Relaxed point defects in Mg4Te3Se (Pmm2)

Each is one defect in a periodic cell, named by the atoms that it adds and removes. Nearby atoms may have rearranged, and its site needn't be the most stable one. Unless it was free, the lattice is the bulk crystal's, which may come from another functional.

Mg in place of one Se atom (Mg25Se5Te18, charge -2), loosely relaxed in r2SCAN+rVV10:
48
Lattice="0 8.9518 -6.2808 0 8.9518 6.2808 13.3967 0 0" pbc="T T T"
Mg 8.974 8.903 -6.218
Te 11.211 8.938 -4.573
Te 2.26 9.016 -4.578
Te 6.749 8.966 -4.55
Mg 2.103 11.886 -3.965
Mg 11.255 6.503 -3.165
Mg 6.582 6.549 -3.114
Mg 2.259 6.649 -3.145
Mg 6.65 11.335 -3.04
Mg 11.132 11.266 -2.979
Te 8.931 6.534 -1.59
Te 0.134 11.275 -1.617
Te 4.295 11.343 -1.634
Te 0.167 15.54 -1.452
Te 9.129 15.578 -1.507
Te 4.527 2.435 -1.448
Te 0.052 6.469 -1.43
Te 4.418 6.558 -1.361
Te 8.879 11.196 -1.371
Te 4.676 15.675 -1.328
Mg 0.119 8.95 -0.069
Mg 4.414 9.047 -0.082
Mg 8.913 8.802 0.007
Mg 0.073 17.844 0.036
Mg 4.488 0.142 0.095
Mg 8.782 4.379 0.167
Mg 0.075 13.342 0.234
Mg 4.486 13.361 0.234
Mg 8.947 13.437 0.269
Mg 13.025 3.741 0.621
Mg 4.346 4.364 0.786
Mg 1.668 5.575 0.919
Te 11.214 8.806 1.532
Te 6.666 8.878 1.607
Se 6.714 13.403 1.634
Se 11.197 13.359 1.595
Se 2.282 13.513 1.631
Se 10.791 4.339 1.732
Se 6.774 4.463 1.732
Te 2.283 9.198 1.687
Mg 11.119 11.178 2.996
Mg 11.436 6.456 3.062
Mg 6.644 11.25 3.089
Mg 6.822 6.573 3.201
Mg 2.533 6.778 3.198
Mg 2.295 11.492 3.205
Te 13.312 11.108 4.617
Te 8.916 11.159 4.71

Mg in place of one Se atom (Mg25Se5Te18, charge -4), loosely relaxed in r2SCAN+rVV10:
48
Lattice="0 8.9518 -6.2808 0 8.9518 6.2808 13.3967 0 0" pbc="T T T"
Te 11.14 9.049 -4.695
Te 6.735 9.056 -4.703
Te 2.241 9.188 -4.568
Mg 2.249 6.63 -3.392
Mg 6.692 6.639 -3.311
Mg 11.167 6.636 -3.279
Mg 11.24 11.388 -3.158
Mg 6.604 11.34 -3.102
Mg 2.279 12.018 -2.666
Te 4.493 6.633 -1.72
Te 13.387 6.653 -1.708
Te 8.923 6.608 -1.619
Te 4.469 2.401 -1.533
Te 13.357 2.421 -1.514
Te 8.94 11.238 -1.529
Te 0.081 15.622 -1.455
Te 8.901 15.578 -1.476
Te 4.38 15.608 -1.446
Te 13.283 11.143 -1.32
Te 4.581 11.082 -1.239
Mg 4.419 0.046 -0.018
Mg 0.057 0.059 -0.018
Mg 8.921 8.89 -0.047
Mg 0.047 8.771 0.084
Mg 8.945 4.454 0.207
Mg 4.374 8.675 0.152
Mg 4.456 13.438 0.234
Mg 8.926 13.39 0.232
Mg 13.391 13.447 0.218
Mg 0.127 4.919 0.598
Mg 4.389 4.966 0.643
Mg 2.272 3.153 0.783
Se 6.836 4.429 1.645
Se 11.065 4.527 1.634
Te 6.74 8.816 1.643
Te 11.109 8.818 1.631
Se 2.216 13.353 1.579
Se 6.728 13.402 1.593
Se 11.13 13.421 1.587
Te 2.181 8.802 1.792
Mg 2.266 5.769 2.582
Mg 6.61 11.244 3.043
Mg 11.245 11.247 3.025
Mg 2.203 11.249 3.09
Mg 6.576 6.485 3.19
Mg 11.24 6.532 3.244
Te 8.932 11.297 4.632
Mg 8.938 9.024 6.202

Mg in place of one Se atom (Mg25Se5Te18, charge -1, atomic moments summing to 0.3 μB), loosely relaxed in r2SCAN+rVV10:
48
Lattice="0 8.9518 -6.2808 0 8.9518 6.2808 13.3967 0 0" pbc="T T T"
Mg 8.989 8.925 -6.186
Mg 4.484 9.099 -6.156
Te 11.262 8.899 -4.581
Te 2.219 9.018 -4.593
Te 6.751 8.989 -4.538
Mg 2.006 11.837 -3.828
Mg 2.249 6.641 -3.15
Mg 6.609 6.55 -3.149
Mg 11.241 6.497 -3.107
Mg 11.109 11.238 -2.996
Mg 6.663 11.345 -3.021
Te 4.242 11.396 -1.704
Te 8.926 2.218 -1.552
Te 8.916 6.552 -1.564
Te 0.088 11.245 -1.588
Te 0.211 15.483 -1.589
Te 9.088 15.593 -1.465
Te 4.478 2.467 -1.386
Te 0.077 6.428 -1.364
Te 4.432 6.597 -1.408
Te 8.88 11.205 -1.363
Te 4.687 15.696 -1.309
Mg 4.391 9.082 -0.135
Mg 0.078 17.775 -0.053
Mg 8.872 8.823 0.031
Mg 0.074 8.934 -0.049
Mg 8.846 4.39 0.178
Mg 0.055 13.359 0.208
Mg 4.463 13.381 0.225
Mg 8.937 13.434 0.291
Mg 13.053 3.68 0.607
Mg 4.511 4.498 0.73
Mg 1.82 5.466 0.782
Te 11.178 8.811 1.55
Te 6.607 8.936 1.615
Se 6.685 13.383 1.636
Se 11.205 13.392 1.602
Se 2.255 13.492 1.628
Se 10.862 4.346 1.74
Te 2.276 9.123 1.663
Se 6.845 4.49 1.767
Mg 11.105 11.2 2.984
Mg 11.32 6.488 3.117
Mg 2.639 6.717 3.148
Mg 6.817 6.629 3.201
Mg 6.631 11.279 3.158
Mg 2.278 11.446 3.19
Te 13.306 11.08 4.602

Mg in place of one Se atom (Mg25Se5Te18, charge -3, atomic moments summing to 0.3 μB), relaxed in r2SCAN+rVV10:
48
Lattice="0 8.9518 -6.2808 0 8.9518 6.2808 13.3967 0 0" pbc="T T T"
Te 6.702 9.029 -4.724
Te 11.167 9.033 -4.716
Te 2.241 9.091 -4.576
Mg 2.235 6.599 -3.299
Mg 6.705 6.643 -3.283
Mg 11.163 6.645 -3.263
Mg 11.227 11.354 -3.151
Mg 6.61 11.319 -3.121
Mg 2.258 11.765 -2.885
Te 4.509 6.655 -1.678
Te 13.363 6.66 -1.656
Te 8.931 2.35 -1.624
Te 8.928 6.644 -1.592
Te 4.445 2.412 -1.457
Te 8.93 11.213 -1.52
Te 4.33 15.546 -1.528
Te 0.131 15.56 -1.532
Te 13.394 2.421 -1.443
Te 13.332 11.19 -1.36
Te 8.915 15.579 -1.447
Te 4.527 11.16 -1.306
Mg 8.92 8.906 0.02
Mg 0.055 8.827 0.077
Mg 4.37 8.771 0.114
Mg 8.943 4.478 0.187
Mg 8.929 13.369 0.24
Mg 13.391 13.466 0.239
Mg 4.46 13.464 0.256
Mg 0.003 4.906 0.63
Mg 4.506 4.946 0.64
Mg 2.27 3.193 0.659
Se 2.22 13.374 1.605
Se 6.72 13.408 1.61
Se 11.142 13.423 1.606
Se 6.874 4.448 1.677
Se 11.016 4.515 1.672
Te 6.7 8.856 1.676
Te 11.142 8.868 1.669
Te 2.197 8.851 1.782
Mg 2.267 5.803 2.388
Mg 2.212 11.278 3.108
Mg 6.603 11.278 3.09
Mg 11.253 11.286 3.083
Mg 6.614 6.506 3.222
Mg 11.226 6.545 3.25
Mg 0.077 8.93 6.235
Mg 4.395 8.919 6.233
Mg 8.937 9.021 6.223

Mg in place of one Te atom (Mg25Se6Te17, charge +4), relaxed in r2SCAN+rVV10:
48
Lattice="0 8.9518 -6.2808 0 8.9518 6.2808 13.3967 0 0" pbc="T T T"
Te 11.143 8.701 -4.672
Te 2.054 8.775 -4.685
Te 6.539 8.981 -4.597
Mg 3.288 11.141 -4.32
Mg 10.699 11.119 -3.506
Mg 2.287 6.51 -3.126
Mg 6.716 6.605 -3.146
Mg 6.724 11.339 -3.074
Mg 10.978 6.463 -2.989
Mg 2.327 13.413 -1.782
Te 13.381 6.408 -1.565
Te 4.231 11.308 -1.624
Te 0.058 15.263 -1.623
Te 4.385 15.459 -1.612
Te 13.355 2.221 -1.496
Te 4.465 6.694 -1.534
Te 8.892 2.237 -1.41
Te 8.809 6.636 -1.374
Te 8.934 11.178 -1.431
Te 8.811 15.508 -1.44
Te 4.294 2.305 -1.24
Mg 4.403 8.979 -0.044
Mg 4.345 17.686 -0.002
Mg 8.809 17.822 0.054
Mg 4.54 4.674 0.246
Mg 13.168 8.444 0.197
Mg 8.77 8.91 0.151
Mg 13.341 4.315 0.299
Mg 8.869 4.425 0.251
Mg 4.695 13.39 0.323
Mg 8.869 13.364 0.285
Mg 13.263 13.963 0.822
Te 2.072 9.238 1.429
Se 2.276 13.398 1.479
Se 11.118 4.371 1.631
Se 6.664 4.432 1.664
Te 6.494 9.028 1.738
Se 11.035 13.344 1.728
Se 2.22 4.55 1.753
Te 11.027 8.836 1.773
Se 6.729 13.357 1.772
Mg 2.265 6.981 2.879
Mg 6.722 6.581 3.049
Mg 10.991 6.406 3.182
Mg 11.088 11.234 3.217
Mg 2.182 11.403 3.206
Mg 6.606 11.302 3.368
Mg 13.305 8.811 6.146

Mg in place of one Te atom (Mg25Se6Te17, charge -2), loosely relaxed in r2SCAN+rVV10:
48
Lattice="0 8.9518 -6.2808 0 8.9518 6.2808 13.3967 0 0" pbc="T T T"
Mg 13.278 8.891 -6.209
Mg 3.713 8.946 -5.215
Te 10.838 8.957 -4.728
Te 6.542 8.954 -4.586
Mg 1.133 8.988 -3.762
Mg 2.657 6.556 -3.638
Mg 2.726 11.346 -3.577
Mg 11.242 6.638 -3.221
Mg 11.267 11.268 -3.227
Mg 6.734 6.634 -3.086
Mg 6.761 11.29 -3.108
Te 0.196 6.701 -1.708
Te 0.207 11.173 -1.694
Te 8.861 2.334 -1.559
Te 8.854 15.559 -1.553
Te 13.341 2.315 -1.505
Te 9.027 6.628 -1.486
Te 9.049 11.29 -1.497
Te 13.334 15.523 -1.54
Te 4.526 6.589 -1.435
Te 4.584 11.378 -1.408
Te 4.387 2.125 -1.288
Te 4.391 15.816 -1.31
Mg 0.036 8.934 -0.027
Mg 4.473 8.975 -0.024
Mg 8.932 8.962 0.012
Mg 4.492 4.426 0.244
Mg 0.064 4.54 0.191
Mg 0.043 13.325 0.198
Mg 8.914 4.453 0.258
Mg 8.903 13.443 0.277
Mg 4.492 13.554 0.274
Se 11.189 4.454 1.558
Se 2.261 4.681 1.583
Te 11.192 8.941 1.631
Te 2.241 8.952 1.646
Se 2.249 13.195 1.571
Se 11.179 13.435 1.582
Se 6.712 4.468 1.67
Te 6.698 8.967 1.667
Se 6.706 13.459 1.699
Mg 11.125 6.534 3.099
Mg 11.148 11.344 3.11
Mg 2.28 6.641 3.219
Mg 6.515 6.589 3.185
Mg 2.269 11.255 3.236
Mg 6.512 11.331 3.205
Mg 8.628 8.951 6.214

Mg in place of one Te atom (Mg25Se6Te17, charge -4), relaxed in r2SCAN+rVV10:
48
Lattice="0 8.9518 -6.2808 0 8.9518 6.2808 13.3967 0 0" pbc="T T T"
Mg 8.855 8.868 -6.129
Mg 3.387 9.111 -5.54
Te 6.489 8.938 -4.701
Te 11.297 8.902 -4.748
Mg 0.907 9.295 -3.937
Mg 2.799 11.267 -3.555
Mg 2.287 6.926 -3.332
Mg 6.753 6.677 -3.159
Mg 6.701 11.222 -3.156
Mg 11.315 6.622 -3.115
Mg 11.345 11.194 -3.146
Te 13.317 15.439 -1.633
Te 8.905 15.599 -1.609
Te 4.447 2.23 -1.508
Te 4.527 6.613 -1.503
Te 9.001 6.588 -1.505
Te 9.017 11.237 -1.534
Te 0.164 11.26 -1.466
Te 4.484 15.795 -1.399
Te 0.053 6.405 -1.337
Te 4.599 11.4 -1.346
Mg 0.094 8.867 -0.076
Mg 8.935 8.916 -0.009
Mg 4.466 8.957 -0.041
Mg 4.516 4.407 0.183
Mg 8.953 4.364 0.21
Mg 8.92 13.479 0.176
Mg 0.027 13.399 0.321
Mg 4.5 13.63 0.291
Mg 0.142 4.118 0.397
Se 11.159 4.304 1.583
Se 6.749 4.4 1.609
Se 2.388 4.667 1.624
Te 6.711 8.93 1.63
Te 11.197 8.896 1.572
Se 2.283 13.549 1.625
Se 6.769 13.493 1.64
Se 11.097 13.503 1.585
Te 2.269 8.983 1.655
Mg 11.133 6.469 2.999
Mg 11.092 11.331 2.981
Mg 6.574 6.518 3.121
Mg 6.615 11.346 3.112
Mg 2.298 11.432 3.059
Mg 2.312 6.641 3.221
Te 13.33 11.31 4.509
Te 8.91 11.162 4.724
Mg 0.671 8.934 5.875

Mg in place of one Te atom (Mg25Se6Te17, charge -1, atomic moments summing to 0.3 μB), loosely relaxed in r2SCAN+rVV10:
48
Lattice="0 8.9518 -6.2808 0 8.9518 6.2808 13.3967 0 0" pbc="T T T"
Mg 8.704 8.953 -6.272
Mg 3.705 8.982 -5.358
Te 11.01 8.943 -4.685
Te 6.525 8.962 -4.582
Mg 1.196 8.986 -3.727
Mg 2.56 6.489 -3.648
Mg 2.634 11.432 -3.603
Mg 11.223 6.576 -3.189
Mg 11.238 11.316 -3.199
Mg 6.74 6.61 -3.12
Mg 6.751 11.318 -3.128
Te 0.189 6.705 -1.71
Te 0.2 11.167 -1.711
Te 8.874 2.327 -1.502
Te 13.366 2.337 -1.48
Te 4.489 6.613 -1.535
Te 9.005 6.633 -1.494
Te 4.535 11.333 -1.493
Te 9.021 11.28 -1.506
Te 13.354 15.494 -1.527
Te 8.872 15.573 -1.494
Te 4.386 2.141 -1.265
Te 4.383 15.804 -1.262
Mg 0.033 8.935 -0.016
Mg 4.464 8.962 -0.045
Mg 8.919 8.96 0.018
Mg 13.305 17.839 -0.044
Mg 4.505 4.486 0.207
Mg 0.053 4.573 0.212
Mg 0.036 13.297 0.212
Mg 4.509 13.467 0.23
Mg 8.901 4.483 0.277
Mg 8.903 13.415 0.287
Se 2.264 13.149 1.542
Se 11.186 4.486 1.575
Se 2.278 4.75 1.55
Te 11.187 8.946 1.636
Te 2.246 8.953 1.647
Se 11.184 13.396 1.596
Se 6.692 4.518 1.681
Te 6.673 8.957 1.663
Se 6.696 13.409 1.696
Mg 11.115 6.559 3.124
Mg 11.139 11.321 3.146
Mg 6.538 6.619 3.237
Mg 2.294 6.663 3.236
Mg 2.284 11.243 3.242
Mg 6.538 11.297 3.235

Mg in place of one Te atom (Mg25Se6Te17, charge -3, atomic moments summing to 0.3 μB), relaxed in r2SCAN+rVV10:
48
Lattice="0 8.9518 -6.2808 0 8.9518 6.2808 13.3967 0 0" pbc="T T T"
Mg 0.297 8.916 -6.249
Mg 8.711 8.952 -6.228
Mg 3.481 8.955 -5.354
Te 11.065 8.967 -4.771
Te 6.482 8.943 -4.634
Mg 2.658 6.647 -3.556
Mg 1.085 8.976 -3.61
Mg 2.717 11.26 -3.549
Mg 11.257 6.662 -3.195
Mg 11.265 11.25 -3.187
Mg 6.714 6.661 -3.102
Mg 6.732 11.245 -3.123
Te 8.863 2.3 -1.561
Te 13.34 2.325 -1.551
Te 0.132 6.615 -1.579
Te 0.159 11.236 -1.599
Te 13.338 15.53 -1.556
Te 8.85 15.598 -1.559
Te 9.012 6.636 -1.5
Te 9.019 11.274 -1.5
Te 4.412 2.148 -1.393
Te 4.549 6.549 -1.391
Te 4.581 11.404 -1.385
Te 4.408 15.794 -1.397
Mg 4.445 8.975 -0.058
Mg 0.037 8.93 -0.033
Mg 8.927 8.955 0.02
Mg 8.911 4.431 0.23
Mg 0.028 4.462 0.249
Mg 0.018 13.385 0.245
Mg 8.9 13.47 0.241
Mg 4.471 4.35 0.262
Mg 4.47 13.612 0.283
Se 11.146 4.425 1.592
Se 2.247 4.616 1.602
Te 11.189 8.941 1.629
Te 2.237 8.956 1.64
Te 6.68 8.965 1.636
Se 2.24 13.285 1.592
Se 11.139 13.468 1.597
Se 6.723 4.425 1.652
Se 6.718 13.495 1.672
Mg 11.124 6.535 3.1
Mg 6.526 6.564 3.136
Mg 6.539 11.354 3.148
Mg 11.134 11.352 3.095
Mg 2.269 6.613 3.186
Mg 2.264 11.297 3.19

One interstitial Mg atom (Mg49Se12Te36, charge +2), relaxed in r2SCAN+rVV10:
97
Lattice="0 8.9518 -12.5617 0 -8.9518 -12.5617 -13.3967 8.9518 0" pbc="T T T"
Se -6.703 4.495 -23.537
Mg -6.704 2.378 -22.044
Mg -2.226 2.378 -22.044
Mg -11.173 6.573 -22.016
Mg -6.716 6.564 -21.989
Te -0.023 -2.342 -20.369
Te -0.02 2.344 -20.368
Te -4.465 2.376 -20.399
Te -8.951 6.637 -20.369
Mg -4.463 0 -19.069
Mg -13.249 8.952 -18.969
Mg -8.926 8.952 -18.86
Mg -13.375 4.453 -18.618
Mg -8.952 4.5 -18.617
Mg -4.465 4.513 -18.624
Mg -13.375 13.453 -18.619
Se -6.702 4.515 -17.271
Se -2.228 4.516 -17.271
Te -6.697 0 -17.246
Te -2.231 0 -17.245
Se -11.164 4.477 -17.239
Te -11.163 8.95 -17.194
Te -6.692 8.952 -17.225
Mg -2.106 -2.49 -15.748
Mg -4.465 0 -15.653
Mg -11.191 2.385 -15.734
Mg -6.824 2.491 -15.749
Mg -2.108 2.492 -15.749
Mg -11.135 6.567 -15.732
Mg -6.707 6.603 -15.735
Mg -2.223 6.603 -15.734
Mg -11.136 11.336 -15.735
Te -0.006 -6.629 -14.081
Te -4.466 -2.292 -14.118
Te -8.963 2.32 -14.072
Te -4.466 2.294 -14.119
Te -13.364 6.635 -14.071
Te -8.921 6.63 -14.082
Te -4.465 6.609 -14.1
Te -0.008 6.632 -14.083
Te -13.364 11.272 -14.074
Te -8.923 11.274 -14.085
Mg -8.978 0 -12.567
Mg -13.348 8.955 -12.567
Mg -8.921 8.953 -12.58
Mg -4.467 8.952 -12.59
Mg -4.465 -4.551 -12.271
Mg -4.464 0.001 -12.347
Mg -13.381 4.463 -12.325
Mg -8.945 4.491 -12.325
Mg -4.465 4.553 -12.272
Mg -13.381 13.443 -12.326
Mg -8.945 13.412 -12.326
Se -2.227 -4.457 -10.976
Se -11.163 4.476 -10.959
Se -6.702 4.458 -10.976
Se -2.227 4.457 -10.977
Se -11.163 13.428 -10.959
Te -11.19 -0.001 -10.919
Te -6.76 0.002 -10.901
Te -2.167 0.002 -10.901
Te -11.136 8.953 -10.919
Te -6.687 8.952 -10.937
Te -2.245 8.954 -10.94
Mg -11.173 2.377 -9.456
Mg -11.154 6.575 -9.456
Mg -6.704 6.575 -9.483
Mg -2.227 6.576 -9.486
Mg -11.154 11.331 -9.455
Mg -2.214 -2.388 -9.428
Mg -6.716 2.39 -9.426
Mg -2.214 2.39 -9.426
Te -4.464 -2.31 -7.826
Te -8.952 2.314 -7.808
Te -4.465 2.312 -7.826
Te -13.375 6.64 -7.81
Te -8.91 6.609 -7.806
Te -4.464 6.576 -7.839
Te -13.375 11.265 -7.808
Te -8.91 11.295 -7.805
Mg -9.078 8.951 -6.407
Mg -4.463 0.001 -6.306
Mg -0.003 0 -6.298
Mg -4.464 4.44 -6.062
Mg -8.952 4.452 -6.057
Te -2.235 0.001 -4.661
Se -6.701 4.438 -4.71
Se -2.228 4.438 -4.708
Se -11.163 4.476 -4.679
Te -11.162 8.951 -4.632
Mg -6.706 2.35 -3.173
Mg -2.223 2.351 -3.17
Mg -6.824 6.462 -3.189
Mg -11.191 6.567 -3.171
Te -4.465 2.345 -1.536
Te -8.961 6.632 -1.51
Mg -0.01 0.001 -0.018
